Relaxed structures from a DFT study of a free-standing (001) film of 6 cation layers cut from polar orthorhombic (Pca21) HfO2; polar axis c, 1×2 cell, with 2 × (OH⁻ added on the positive face and H⁺ added on the negative face), doped with 2 Sc for Hf and 1 O vacancy per 52 Å² cell

They can include metastable forms, forms that only their symmetry keeps from distorting, and reference structures, such as a clean host or a free molecule. Many lattices were held, and may come from another functional. Learned potentials proposed many of the starting structures, and made any amorphous part.

A film (4 H, 22 Hf, 49 O and 2 Sc atoms), relaxed in r2SCAN+rVV10:
77
Lattice="5.0147 0 0 0 10.4495 0 0 0 30.3" pbc="T T F"
H 1.489 1.925 7.017
O 2.11 1.292 7.407
H 3.424 4.766 7.411
O 2.662 4.147 7.458
O 4.621 5.98 8.087
O 0.563 8.601 8.159
O 0.255 3.214 8.302
O 4.333 0.604 8.696
Hf 3.489 2.451 8.703
Hf 1.155 4.902 8.755
Hf 1.145 10.407 8.79
Hf 4.01 7.686 8.901
O 2.332 6.504 9.741
O 2.737 9.153 9.763
O 2.14 1.337 10.006
O 2.654 3.868 9.991
O 0.385 4.631 10.685
O 4.668 7.197 10.683
O 0.44 9.799 10.731
O 4.475 2.106 10.812
Hf 3.671 0.258 11.116
Hf 3.593 5.36 11.21
Hf 1.475 8.053 11.155
Hf 1.286 2.792 11.297
O 2.307 6.595 12.387
O 2.795 9.198 12.373
O 2.278 1.342 12.474
O 2.704 3.987 12.483
O 4.623 0.642 13.103
O 4.601 5.868 13.094
O 0.473 8.46 13.091
O 0.414 3.272 13.19
Hf 3.673 2.407 13.712
Hf 1.333 5.072 13.741
Hf 3.723 7.676 13.688
Hf 1.353 10.259 13.686
O 2.317 6.494 14.935
O 2.303 1.232 14.966
O 2.745 3.86 14.96
O 2.751 9.085 14.951
O 4.63 1.944 15.61
O 0.421 4.581 15.614
O 4.659 7.179 15.563
O 0.404 9.784 15.586
Hf 3.678 0.166 16.225
Hf 1.377 2.776 16.199
Hf 3.674 5.411 16.197
Hf 1.369 8.026 16.216
O 2.323 1.37 17.471
O 2.741 3.986 17.451
O 2.3 6.599 17.455
O 2.735 9.212 17.508
O 4.654 0.652 18.13
O 0.416 3.281 18.059
O 4.621 5.905 18.065
O 0.415 8.496 18.134
Hf 3.72 2.441 18.686
Hf 1.316 5.058 18.671
Hf 3.686 7.673 18.766
Hf 1.366 10.266 18.807
O 2.736 3.881 19.9
O 2.279 6.424 19.928
O 2.326 1.325 19.951
O 2.779 9.095 20.064
O 4.733 1.981 20.618
O 0.338 4.527 20.642
O 4.616 7.1 20.612
O 0.429 9.762 20.685
Sc 3.743 0.295 21.046
Sc 1.322 7.925 21.029
Hf 1.533 2.843 21.195
Hf 3.538 5.346 21.181
O 2.581 4.096 22.424
O 2.424 1.281 22.49
O 2.49 6.907 22.481
H 2.119 6.4 23.211
H 2.753 1.718 23.283

A film (4 H, 22 Hf, 49 O and 2 Sc atoms), relaxed in r2SCAN+rVV10:
77
Lattice="5.0147 0 0 0 10.4495 0 0 0 30.8" pbc="T T F"
H 1.461 1.951 7.022
O 2.084 1.316 7.408
H 3.398 4.788 7.408
O 2.636 4.17 7.455
O 4.596 6.004 8.087
O 0.539 8.624 8.159
O 0.23 3.237 8.298
O 4.308 0.626 8.691
Hf 3.464 2.473 8.701
Hf 1.13 4.925 8.753
Hf 1.12 10.43 8.789
Hf 3.985 7.71 8.901
O 2.306 6.527 9.737
O 2.712 9.177 9.763
O 2.115 1.358 10.008
O 2.628 3.89 9.988
O 0.36 4.653 10.683
O 4.643 7.221 10.683
O 0.413 9.822 10.729
O 4.45 2.127 10.809
Hf 3.646 0.28 11.119
Hf 3.567 5.382 11.206
Hf 1.449 8.077 11.153
Hf 1.261 2.814 11.295
O 2.28 6.617 12.38
O 2.768 9.222 12.373
O 2.253 1.365 12.482
O 2.677 4.009 12.478
O 4.599 0.663 13.105
O 4.574 5.89 13.089
O 0.449 8.486 13.094
O 0.384 3.293 13.185
Hf 3.648 2.427 13.716
Hf 1.306 5.092 13.732
Hf 3.697 7.699 13.684
Hf 1.33 10.283 13.691
O 2.29 6.515 14.924
O 2.276 1.252 14.986
O 2.714 3.879 14.95
O 2.728 9.111 14.951
O 4.603 1.961 15.614
O 0.393 4.597 15.604
O 4.633 7.203 15.552
O 0.38 9.811 15.596
Hf 3.661 0.19 16.237
Hf 1.347 2.802 16.204
Hf 3.643 5.428 16.183
Hf 1.343 8.046 16.21
O 2.702 4.004 17.43
O 2.276 6.619 17.436
O 2.29 1.395 17.514
O 2.721 9.229 17.5
O 4.597 5.935 18.029
O 0.361 3.296 18.052
O 0.403 8.526 18.13
O 4.613 0.66 18.181
Hf 1.289 5.077 18.649
Hf 3.673 2.478 18.741
Hf 3.679 7.672 18.745
Hf 1.37 10.304 18.783
O 2.683 3.937 19.864
O 2.25 6.461 19.907
O 2.788 9.114 20.048
O 2.28 1.302 20.069
O 4.655 1.98 20.633
O 0.272 4.598 20.557
O 4.585 7.14 20.609
O 0.466 9.756 20.667
Hf 3.78 0.234 21.044
Sc 1.312 7.896 21.041
Sc 1.402 3.025 21.15
Hf 3.482 5.339 21.174
O 2.585 4.051 22.393
O 2.426 6.852 22.475
O 3.244 0.115 22.912
H 2.082 6.358 23.225
H 3.359 0.498 23.778

A film (4 H, 22 Hf, 49 O and 2 Sc atoms), relaxed in r2SCAN+rVV10:
77
Lattice="5.0147 0 0 0 10.4495 0 0 0 30.6" pbc="T T F"
H 1.481 1.883 7.013
O 2.101 1.251 7.408
H 3.411 4.728 7.409
O 2.65 4.109 7.456
O 4.609 5.944 8.09
O 0.553 8.564 8.164
O 0.245 3.178 8.308
O 4.323 0.568 8.699
Hf 3.477 2.414 8.704
Hf 1.145 4.867 8.757
Hf 1.135 10.37 8.794
Hf 3.999 7.65 8.905
O 2.321 6.468 9.748
O 2.726 9.117 9.768
O 2.13 1.302 10.006
O 2.644 3.834 9.99
O 0.374 4.596 10.686
O 4.658 7.162 10.687
O 0.43 9.763 10.736
O 4.463 2.069 10.818
Hf 3.66 0.22 11.12
Hf 3.584 5.326 11.213
Hf 1.464 8.017 11.161
Hf 1.276 2.757 11.296
O 2.296 6.559 12.396
O 2.783 9.16 12.379
O 2.266 1.303 12.471
O 2.694 3.952 12.478
O 4.611 0.601 13.107
O 4.59 5.834 13.098
O 0.459 8.423 13.098
O 0.406 3.239 13.187
Hf 3.664 2.372 13.706
Hf 1.326 5.039 13.74
Hf 3.713 7.638 13.698
Hf 1.343 10.221 13.689
O 2.29 1.197 14.959
O 2.736 3.829 14.951
O 2.304 6.457 14.955
O 2.736 9.045 14.956
O 4.619 1.905 15.592
O 0.405 4.551 15.602
O 4.645 7.149 15.582
O 0.399 9.74 15.603
Hf 3.668 0.133 16.212
Hf 1.365 2.751 16.185
Hf 3.667 5.37 16.213
Hf 1.358 7.982 16.233
O 2.73 3.946 17.434
O 2.311 1.334 17.46
O 2.287 6.563 17.487
O 2.722 9.175 17.51
O 0.399 3.251 18.016
O 4.645 0.615 18.095
O 4.605 5.874 18.092
O 0.406 8.448 18.2
Hf 3.72 2.408 18.676
Hf 1.312 5.005 18.703
Hf 3.645 7.62 18.78
Hf 1.36 10.27 18.766
O 2.309 1.278 19.948
O 2.735 3.812 19.857
O 2.206 6.431 20.022
O 2.737 9.077 20.07
O 0.37 4.456 20.533
O 4.712 1.945 20.606
O 4.528 7.081 20.664
O 0.378 9.758 20.665
Hf 1.224 7.954 21.027
Sc 3.693 0.314 21.083
Sc 3.609 5.187 21.11
Hf 1.535 2.855 21.192
O 2.528 4.132 22.377
O 2.401 1.278 22.497
O 1.776 7.75 22.886
H 2.688 1.663 23.33
H 1.707 7.103 23.587

A film (4 H, 22 Hf, 49 O and 2 Sc atoms), relaxed in r2SCAN+rVV10:
77
Lattice="5.0147 0 0 0 10.4495 0 0 0 30.4" pbc="T T F"
H 1.692 1.96 7.021
O 2.304 1.329 7.428
H 3.598 4.817 7.438
O 2.837 4.197 7.49
O 4.797 6.028 8.091
O 0.734 8.652 8.209
O 0.433 3.261 8.314
Hf 3.667 2.51 8.738
Hf 1.335 0.012 8.819
O 4.511 0.647 8.759
Hf 1.321 4.95 8.78
Hf 4.178 7.722 8.92
O 2.498 6.554 9.771
O 2.916 9.199 9.768
O 2.308 1.402 10.022
O 2.819 3.926 10.026
O 0.538 4.69 10.704
O 4.833 7.256 10.709
O 4.653 2.171 10.804
O 0.657 9.864 10.79
Hf 3.878 0.316 11.104
Hf 1.648 8.082 11.164
Hf 1.449 2.865 11.324
Hf 3.748 5.412 11.272
O 2.444 6.655 12.418
O 2.971 9.246 12.36
O 2.492 1.405 12.454
O 2.837 4.051 12.534
O 4.805 0.676 13.101
O 4.749 5.933 13.126
O 0.537 3.31 13.215
O 0.603 8.549 13.203
Hf 1.598 10.341 13.56
Hf 3.829 2.413 13.807
Hf 1.459 5.105 13.798
Hf 3.853 7.721 13.772
O 2.459 6.498 14.947
O 2.317 1.251 14.955
O 2.839 3.862 15.024
O 2.749 9.168 14.971
O 4.74 1.83 15.585
O 4.74 7.286 15.623
O 0.5 4.603 15.687
Hf 1.446 2.716 16.209
Hf 3.728 5.473 16.235
Sc 3.663 0.118 16.307
Sc 1.49 8.063 16.266
O 0.5 9.905 16.882
O 2.767 4.006 17.507
O 2.218 6.567 17.485
O 2.539 1.368 17.566
O 2.845 9.093 17.722
O 0.339 3.16 17.954
O 4.566 5.996 18.118
Hf 1.236 4.984 18.535
Hf 1.392 10.275 18.746
Hf 3.649 2.618 18.948
Hf 3.495 7.565 18.98
O 0.274 8.552 19.249
O 4.778 0.886 19.561
O 2.212 3.794 19.946
O 2.034 6.303 19.971
O 2.338 1.312 20.095
O 2.535 9.062 20.333
O 4.686 3.856 20.468
O 4.375 6.703 20.859
Hf 0.944 7.873 21.146
Hf 3.141 5.07 21.267
Hf 3.712 0.228 21.366
Hf 1.206 2.509 21.442
O 0.019 9.328 22.064
O 4.568 1.764 22.183
O 2.154 3.869 22.5
O 2.077 6.678 22.484
O 2.083 0.765 22.555
H 1.348 0.145 22.715
H 1.828 6.431 23.379

A film (4 H, 22 Hf, 49 O and 2 Sc atoms), relaxed in r2SCAN+rVV10:
77
Lattice="5.0147 0 0 0 10.4495 0 0 0 30.3" pbc="T T F"
H 1.902 1.896 6.976
O 2.548 1.257 7.319
H 3.904 4.714 7.293
O 3.142 4.099 7.365
O 0.136 5.977 7.889
O 0.706 3.174 8.139
O 4.815 0.537 8.442
O 1.197 8.5 8.367
Hf 3.959 2.396 8.605
Hf 1.613 4.836 8.633
Hf 1.612 10.434 8.741
Hf 4.5 7.621 8.777
O 2.843 6.447 9.562
O 3.311 9.154 9.674
O 2.609 1.297 9.93
O 3.067 3.808 9.901
O 4.952 2.014 10.585
O 0.78 4.599 10.553
O 0.117 7.165 10.571
Hf 1.988 7.991 10.821
O 0.925 9.78 10.793
Hf 4.113 0.231 11.104
Hf 1.683 2.786 11.222
Hf 4.007 5.329 11.178
O 2.608 6.605 12.184
O 3.096 9.113 12.297
O 2.691 1.349 12.355
O 3.068 3.955 12.387
O 4.969 0.643 12.998
O 4.91 5.927 12.981
O 0.669 3.26 13.123
Sc 1.675 5.063 13.5
Hf 1.735 10.264 13.481
Hf 3.934 2.409 13.744
Hf 3.917 7.564 13.736
O 0.676 8.554 13.831
O 2.4 1.173 14.831
O 2.431 6.458 14.789
O 2.872 3.873 14.923
O 2.929 9.137 14.95
O 4.726 1.783 15.547
O 4.695 6.98 15.612
Hf 1.413 7.985 15.936
Sc 1.473 2.721 16.04
Hf 3.623 0.205 16.342
Hf 3.577 5.349 16.31
O 0.344 4.4 16.434
O 0.351 9.616 16.525
O 2.036 6.552 17.325
O 2.114 1.296 17.392
O 2.614 3.842 17.534
O 2.576 9.05 17.576
O 4.386 0.8 18.23
O 4.305 6.011 18.221
Hf 1.02 4.954 18.458
Hf 1.075 10.211 18.538
Hf 3.251 2.373 18.923
Hf 3.164 7.525 18.951
O 5.002 3.355 19.119
O 4.893 8.656 19.187
O 1.775 1.194 19.937
O 1.616 6.399 19.899
O 2.21 3.912 20.033
O 2.151 9.122 20.261
O 3.895 6.93 20.849
O 4.107 1.671 20.871
Hf 0.5 7.986 21.088
Hf 0.741 2.91 21.197
Hf 3 0.18 21.42
Hf 2.773 5.233 21.493
O 4.525 4.391 21.61
O 4.538 9.478 21.975
O 1.599 6.861 22.528
O 1.736 1.243 22.618
O 1.876 3.867 22.592
H 2.071 1.959 23.187
H 1.17 6.531 23.324

A film (4 H, 22 Hf, 49 O and 2 Sc atoms), relaxed in r2SCAN+rVV10:
77
Lattice="5.0147 0 0 0 10.4495 0 0 0 30.6" pbc="T T F"
H 0.354 8.781 6.987
H 3.547 4.933 7.63
O 2.815 4.277 7.676
O 2.977 0.952 7.814
O 0.308 9.015 7.919
O 4.807 6.13 8.254
O 0.403 3.144 8.38
Sc 1.57 0 8.83
Hf 3.569 2.542 8.805
Hf 1.193 4.912 8.9
Sc 4.102 7.773 9.154
O 2.358 6.522 9.92
O 2.739 9.169 9.907
O 2.252 1.32 10.192
O 2.663 3.851 10.177
O 0.296 9.615 10.527
O 4.652 1.865 10.587
O 0.336 4.527 10.786
O 4.7 7.12 10.926
Hf 3.701 0.189 11.285
Hf 3.602 5.382 11.346
Hf 1.463 8.043 11.281
Hf 1.31 2.748 11.393
O 2.763 9.188 12.539
O 2.33 1.346 12.64
O 2.714 3.965 12.645
O 2.285 6.574 12.566
O 4.699 0.671 13.13
O 0.441 8.502 13.203
O 0.389 3.252 13.266
O 4.606 5.832 13.265
Hf 3.733 7.63 13.818
Hf 1.376 10.257 13.846
Hf 3.67 2.416 13.876
Hf 1.339 5.035 13.88
O 2.327 1.206 15.14
O 2.73 3.827 15.149
O 2.334 6.44 15.102
O 2.783 9.052 15.123
O 4.666 1.902 15.698
O 4.689 7.12 15.664
O 0.423 9.766 15.692
O 0.405 4.541 15.792
Hf 1.372 7.974 16.334
Hf 3.709 0.142 16.368
Hf 1.361 2.758 16.382
Hf 3.673 5.405 16.384
O 2.34 1.362 17.637
O 2.737 3.972 17.65
O 2.322 6.606 17.643
O 2.768 9.209 17.761
O 4.713 0.725 18.147
O 0.364 8.452 18.066
O 0.379 3.274 18.261
O 4.615 5.944 18.293
Hf 1.318 5.068 18.849
Hf 3.686 2.39 18.874
Hf 1.321 10.223 18.855
Hf 3.718 7.705 19.03
O 2.298 1.202 20.147
O 2.654 3.794 20.097
O 2.236 6.371 20.146
O 4.921 9.458 20.182
O 2.432 9.07 20.501
O 4.703 1.732 20.881
O 0.202 4.382 20.863
O 4.552 6.997 20.891
Hf 3.724 0.068 21.436
Hf 1.453 2.767 21.384
Hf 3.412 5.26 21.392
Hf 0.921 8.179 21.589
O 2.481 3.99 22.619
O 2.262 1.119 22.667
O 2.213 6.892 22.686
O 4.844 9.399 22.705
H 2.344 1.262 23.613
H 2.11 6.654 23.612

A film (4 H, 22 Hf, 49 O and 2 Sc atoms), relaxed in r2SCAN+rVV10:
77
Lattice="5.0147 0 0 0 10.4495 0 0 0 30.7" pbc="T T F"
H 3.222 0.734 6.98
H 3.539 4.917 7.721
O 2.803 4.254 7.777
O 2.911 0.969 7.858
O 4.754 6.047 8.296
O 0.222 9.049 8.303
O 0.393 3.143 8.503
Hf 3.578 2.612 8.977
Hf 1.186 4.952 9.003
Sc 4.035 7.746 9.094
Sc 1.374 10.332 9.128
O 2.304 6.51 10.015
O 2.755 9.178 10.069
O 2.293 1.379 10.236
O 2.678 3.894 10.286
O 4.653 1.885 10.696
O 0.325 4.55 10.875
O 4.676 7.192 10.941
O 0.422 9.809 10.969
Hf 3.658 0.21 11.449
Hf 3.605 5.447 11.445
Hf 1.433 8.046 11.402
Hf 1.311 2.778 11.487
O 2.289 1.371 12.728
O 2.693 4.001 12.74
O 2.271 6.599 12.668
O 2.757 9.196 12.687
O 4.625 0.697 13.321
O 4.595 5.876 13.334
O 0.359 3.274 13.352
O 0.431 8.483 13.369
Hf 1.327 10.267 13.947
Hf 3.635 2.452 13.991
Hf 1.31 5.056 13.978
Hf 3.697 7.661 13.951
O 2.271 1.237 15.234
O 2.297 6.46 15.208
O 2.741 9.081 15.247
O 2.684 3.857 15.254
O 4.605 1.946 15.826
O 4.644 7.139 15.79
O 0.382 9.796 15.811
O 0.354 4.564 15.876
Hf 1.328 8 16.445
Hf 3.661 0.172 16.47
Hf 1.314 2.784 16.486
Hf 3.63 5.426 16.5
O 2.291 1.385 17.739
O 2.686 3.995 17.756
O 2.275 6.629 17.752
O 2.727 9.234 17.871
O 0.324 8.473 18.178
O 4.665 0.748 18.256
O 0.33 3.303 18.363
O 4.569 5.964 18.405
Hf 3.641 2.412 18.976
Hf 1.273 5.092 18.962
Hf 1.276 10.246 18.96
Hf 3.674 7.731 19.139
O 2.612 3.817 20.204
O 2.255 1.226 20.25
O 2.193 6.396 20.256
O 4.879 9.482 20.289
O 2.39 9.093 20.608
O 4.66 1.757 20.987
O 0.161 4.406 20.968
O 4.51 7.021 21
Hf 3.682 0.092 21.541
Hf 1.411 2.789 21.49
Hf 3.37 5.284 21.499
Hf 0.879 8.203 21.697
O 2.439 4.014 22.725
O 2.221 1.143 22.772
O 2.171 6.917 22.795
O 4.802 9.424 22.811
H 2.305 1.289 23.718
H 2.069 6.68 23.72

A film (4 H, 22 Hf, 49 O and 2 Sc atoms), relaxed in r2SCAN+rVV10:
77
Lattice="5.0147 0 0 0 10.4495 0 0 0 30.9" pbc="T T F"
H 2.557 0.982 7.011
H 3.456 5.121 7.808
O 2.706 4.501 7.861
O 2.527 1.148 7.957
O 0.042 9.369 8.355
O 0.277 3.386 8.566
O 4.799 6.381 8.609
Sc 3.502 2.732 8.968
Hf 1.152 5.035 9.134
Sc 1.177 0.198 9.329
Hf 4.139 8.068 9.484
O 2.361 6.656 10.233
O 2.617 9.301 10.227
O 2.435 1.463 10.424
O 2.656 3.979 10.385
O 4.913 1.662 10.635
O 0.187 9.52 10.912
O 0.322 4.547 11.06
O 4.704 7.156 11.25
Hf 3.666 0.29 11.57
Hf 1.35 2.807 11.59
Hf 3.6 5.422 11.599
Hf 1.486 8.045 11.632
O 2.779 9.218 12.841
O 2.323 1.379 12.892
O 2.737 3.976 12.889
O 2.289 6.573 12.869
O 4.703 0.716 13.394
O 0.394 3.271 13.494
O 4.61 5.854 13.561
O 0.468 8.514 13.559
Hf 3.682 2.454 14.148
Hf 1.341 5.041 14.143
Hf 3.742 7.649 14.119
Hf 1.377 10.29 14.137
O 2.337 1.238 15.408
O 2.729 3.852 15.415
O 2.329 6.46 15.386
O 2.793 9.083 15.415
O 4.672 1.931 15.967
O 4.682 7.151 15.968
O 0.435 9.806 15.989
O 0.401 4.558 16.053
Hf 3.712 0.17 16.648
Hf 1.377 8 16.613
Hf 1.364 2.785 16.657
Hf 3.675 5.43 16.66
O 2.344 1.388 17.91
O 2.738 3.998 17.922
O 2.324 6.632 17.923
O 2.775 9.235 18.043
O 0.373 8.476 18.349
O 4.717 0.754 18.426
O 0.381 3.302 18.532
O 4.617 5.966 18.571
Hf 3.69 2.418 19.15
Hf 1.322 5.095 19.127
Hf 1.324 10.248 19.131
Hf 3.723 7.73 19.306
O 2.302 1.23 20.421
O 2.659 3.821 20.372
O 2.241 6.398 20.424
O 4.927 9.487 20.459
O 2.437 9.098 20.779
O 0.208 4.409 21.135
O 4.706 1.762 21.158
O 4.558 7.024 21.168
Hf 3.729 0.096 21.712
Hf 1.458 2.793 21.659
Hf 3.417 5.288 21.667
Hf 0.927 8.207 21.866
O 2.265 1.146 22.941
O 2.486 4.018 22.893
O 2.219 6.92 22.963
O 4.849 9.427 22.982
H 2.34 1.285 23.889
H 2.112 6.677 23.887

A film (4 H, 22 Hf, 49 O and 2 Sc atoms), relaxed in r2SCAN+rVV10:
77
Lattice="5.0147 0 0 0 10.4495 0 0 0 30.8" pbc="T T F"
H 2.341 0.982 6.997
O 2.759 4.402 7.75
H 3.518 5.02 7.699
O 2.464 1.07 7.945
O 0.333 3.295 8.444
O 4.822 6.222 8.376
O 0.113 9.307 8.528
Sc 3.564 2.701 8.901
Hf 1.187 4.969 9.002
Sc 4.01 7.805 9.208
Hf 1.231 0.151 9.439
O 2.343 6.583 10.108
O 2.704 9.287 10.17
O 2.703 3.954 10.296
O 2.556 1.467 10.404
O 5 1.604 10.468
O 0.337 4.516 10.931
O 4.693 7.225 11.042
O 0.497 9.774 11.258
Hf 1.4 2.818 11.521
Hf 3.637 5.44 11.486
Hf 1.49 7.997 11.516
Hf 3.72 0.223 11.59
O 2.333 1.362 12.826
O 2.744 3.978 12.792
O 2.31 6.557 12.76
O 2.834 9.162 12.778
O 4.672 0.712 13.422
O 0.39 3.259 13.38
O 4.634 5.855 13.408
O 0.509 8.434 13.537
Hf 1.342 5.035 14.048
Hf 3.747 7.631 14.045
Hf 1.379 10.245 14.029
Hf 3.677 2.455 14.091
O 2.309 1.224 15.324
O 2.707 3.846 15.33
O 2.331 6.442 15.291
O 2.79 9.072 15.334
O 4.638 1.942 15.917
O 0.376 4.54 15.936
O 4.674 7.121 15.893
O 0.428 9.797 15.904
Hf 1.365 7.992 16.52
Hf 3.7 0.159 16.557
Hf 1.35 2.77 16.574
Hf 3.662 5.413 16.586
O 2.328 1.374 17.827
O 2.718 3.983 17.837
O 2.306 6.619 17.834
O 2.764 9.223 17.955
O 4.702 0.739 18.344
O 0.361 8.462 18.258
O 0.363 3.296 18.444
O 4.601 5.95 18.489
Hf 1.307 5.084 19.048
Hf 1.312 10.234 19.042
Hf 3.677 2.401 19.062
Hf 3.711 7.721 19.219
O 2.291 1.217 20.335
O 2.649 3.809 20.286
O 2.229 6.388 20.34
O 4.915 9.471 20.371
O 2.426 9.084 20.69
O 0.199 4.397 21.049
O 4.696 1.748 21.07
O 4.547 7.01 21.081
Hf 3.719 0.082 21.624
Hf 1.449 2.779 21.574
Hf 3.407 5.275 21.581
Hf 0.917 8.191 21.778
O 2.477 4.004 22.808
O 2.257 1.133 22.855
O 2.209 6.906 22.877
O 4.84 9.413 22.893
H 2.339 1.277 23.802
H 2.108 6.671 23.803
